Relaxed structures from a DFT study of these cases:
- Mo in place of one Ir atom 0.6 Å below the Si-terminated IrSi(011) surface; axes b < a < c
- Mo in place of one Ir atom 0.8 Å below the Si-terminated IrSi(011) surface; axes b < a < c
- Mo in place of one Ir atom 3.5 Å below the Si-terminated IrSi(011) surface; axes b < a < c

They can include metastable forms, forms that only their symmetry keeps from distorting, and reference structures, such as a clean host or a free molecule. Many lattices were held, and may come from another functional. Learned potentials proposed many of the starting structures, and made any amorphous part.

A slab (31 Ir, 1 Mo and 32 Si atoms), relaxed in rev-vdW-DF2 with the first 20 atoms held:
64
Lattice="9.0045 0 0 -2.1388 8.7468 0 0 0 24.1" pbc="T T F"
Si 1.628 0.965 5.5
Si 7.384 2.563 5.5
Si 5.061 5.339 5.5
Si 1.812 6.936 5.5
Ir 3.87 0.513 6.288
Ir 8.356 0.492 6.288
Ir 2.784 4.865 6.288
Ir 7.303 4.887 6.288
Ir 0.675 2.987 6.55
Ir 5.194 3.008 6.55
Ir -0.377 7.381 6.55
Ir 4.108 7.36 6.55
Si 6.166 0.937 7.338
Si 2.918 2.535 7.338
Si 0.594 5.311 7.338
Si 6.351 6.908 7.338
Si 2.835 0.018 8.418
Si 8.591 1.615 8.418
Si 6.268 4.391 8.418
Si 3.02 5.989 8.418
Ir -0.496 3.936 9.231
Ir 4.003 3.897 9.23
Ir -1.563 8.275 9.238
Ir 2.944 8.302 9.242
Ir 5.32 6.404 9.443
Ir 1.876 2.03 9.455
Ir 6.413 2.051 9.452
Ir 0.837 6.42 9.465
Si 1.807 4.336 10.248
Si 5.254 8.731 10.219
Si 4.126 1.581 10.263
Si -1.451 5.952 10.272
Si 0.798 0.683 11.347
Si 7.49 3.446 11.348
Si 4.226 5.064 11.326
Si 1.86 7.839 11.344
Ir 4.12 7.399 12.038
Ir 5.195 2.997 12.075
Ir -0.388 7.361 12.129
Ir 0.708 2.991 12.166
Ir 7.593 1.122 12.325
Ir 2.039 5.479 12.334
Ir 3.095 1.113 12.39
Ir 6.518 5.471 12.408
Si 5.352 0.684 13.188
Si -0.216 5.025 13.178
Si 6.401 7.785 13.175
Si 3.071 3.482 13.299
Si 3.227 6.747 14.194
Si -0.237 2.309 14.319
Si 5.525 3.899 14.303
Si 0.004 8.399 14.309
Ir 2.084 2.021 15.026
Ir 0.989 6.196 15.024
Ir 6.543 1.804 15.097
Ir 4.375 0.002 15.234
Ir 7.759 4.416 15.208
Ir 5.396 6.207 15.195
Ir 8.93 0.019 15.28
Mo 3.445 4.522 15.605
Si -1.219 6.725 15.844
Si 4.34 2.308 15.93
Si 0.971 3.939 15.896
Si 4.474 8.269 15.883

A slab (31 Ir, 1 Mo and 32 Si atoms), relaxed in rev-vdW-DF2 with the first 20 atoms held:
64
Lattice="9.0045 0 0 -2.1388 8.7468 0 0 0 24.1" pbc="T T F"
Si 1.628 0.965 5.5
Si 7.384 2.563 5.5
Si 5.061 5.339 5.5
Si 1.812 6.936 5.5
Ir 3.87 0.513 6.288
Ir 8.356 0.492 6.288
Ir 2.784 4.865 6.288
Ir 7.303 4.887 6.288
Ir 0.675 2.987 6.55
Ir 5.194 3.008 6.55
Ir -0.377 7.381 6.55
Ir 4.108 7.36 6.55
Si 6.166 0.937 7.338
Si 2.918 2.535 7.338
Si 0.594 5.311 7.338
Si 6.351 6.908 7.338
Si 2.835 0.018 8.418
Si 8.591 1.615 8.418
Si 6.268 4.391 8.418
Si 3.02 5.989 8.418
Ir -0.484 3.931 9.237
Ir 3.986 3.923 9.221
Ir -1.563 8.293 9.224
Ir 2.959 8.299 9.24
Ir 0.817 6.445 9.447
Ir 5.338 6.395 9.438
Ir 1.898 2.034 9.456
Ir 6.392 2.071 9.451
Si 5.262 8.734 10.227
Si 4.132 1.584 10.272
Si 1.803 4.372 10.288
Si -1.436 5.967 10.257
Si 7.485 3.401 11.339
Si 1.875 7.757 11.335
Si 0.833 0.591 11.365
Si 4.242 4.961 11.36
Ir 4.134 7.331 11.99
Ir 0.718 2.949 12.12
Ir 5.264 2.917 12.223
Ir -0.321 7.269 12.248
Ir 6.498 5.462 12.345
Ir 7.656 1.037 12.35
Ir 3.107 1.055 12.381
Ir 2.077 5.411 12.508
Si 5.375 0.566 13.133
Si -0.278 4.924 13.14
Si 3.035 3.321 13.229
Si 6.402 7.729 13.265
Si 3.459 6.713 14.215
Si -0.176 2.373 14.329
Si 5.68 4.055 14.379
Si -0.057 8.427 14.358
Ir 6.518 1.845 14.965
Mo 1.067 6.292 14.972
Ir 2.146 1.948 15.113
Ir 5.603 6.316 15.22
Ir 2.29 8.656 15.219
Ir 8.914 0.147 15.332
Ir -1.049 4.444 15.317
Ir 3.396 4.482 15.264
Si 4.385 2.361 15.851
Si -1.157 6.815 15.896
Si 4.514 8.332 15.921
Si 1.145 3.905 15.992

A slab (31 Ir, 1 Mo and 32 Si atoms), relaxed in rev-vdW-DF2 with the first 20 atoms held:
64
Lattice="9.0045 0 0 -2.1388 8.7468 0 0 0 24.1" pbc="T T F"
Si 1.628 0.965 5.5
Si 7.384 2.563 5.5
Si 5.061 5.339 5.5
Si 1.812 6.936 5.5
Ir 3.87 0.513 6.288
Ir 8.356 0.492 6.288
Ir 2.784 4.865 6.288
Ir 7.303 4.887 6.288
Ir 0.675 2.987 6.55
Ir 5.194 3.008 6.55
Ir -0.377 7.381 6.55
Ir 4.108 7.36 6.55
Si 6.166 0.937 7.338
Si 2.918 2.535 7.338
Si 0.594 5.311 7.338
Si 6.351 6.908 7.338
Si 2.835 0.018 8.418
Si 8.591 1.615 8.418
Si 6.268 4.391 8.418
Si 3.02 5.989 8.418
Ir -0.476 3.925 9.239
Ir 3.999 3.911 9.248
Ir -1.585 8.281 9.21
Ir 2.955 8.308 9.179
Ir 5.308 6.409 9.442
Ir 1.924 2.004 9.543
Ir 6.418 2.069 9.46
Ir 0.841 6.433 9.458
Si 1.795 4.348 10.241
Si -1.438 5.958 10.248
Si 5.212 8.716 10.245
Si 4.18 1.565 10.279
Si 0.712 0.713 11.291
Si 4.23 5.085 11.328
Si 1.947 7.896 11.342
Si 7.48 3.471 11.363
Ir 5.144 3.019 12.132
Ir -0.396 7.447 12.069
Ir 0.732 3.012 12.198
Ir 4.19 7.348 12.172
Ir 7.587 1.16 12.336
Ir 1.966 5.575 12.293
Ir 6.553 5.483 12.351
Mo 2.978 1.134 12.48
Si 5.356 0.664 13.128
Si 3.005 3.6 13.173
Si -0.249 5.086 13.243
Si 6.432 7.8 13.164
Si -0.291 2.374 14.342
Si 5.568 4.034 14.325
Si 3.144 6.688 14.327
Si -0.064 8.266 14.343
Ir 2.044 1.952 14.884
Ir 6.477 1.854 15.048
Ir 5.47 6.351 15.009
Ir 4.287 0.043 15.141
Ir 0.915 6.213 15.155
Ir 8.907 0.09 15.257
Ir 3.328 4.445 15.339
Ir 7.778 4.398 15.324
Si 4.295 2.357 15.811
Si 4.431 8.334 15.81
Si 1.036 3.924 15.882
Si -1.306 6.741 15.92
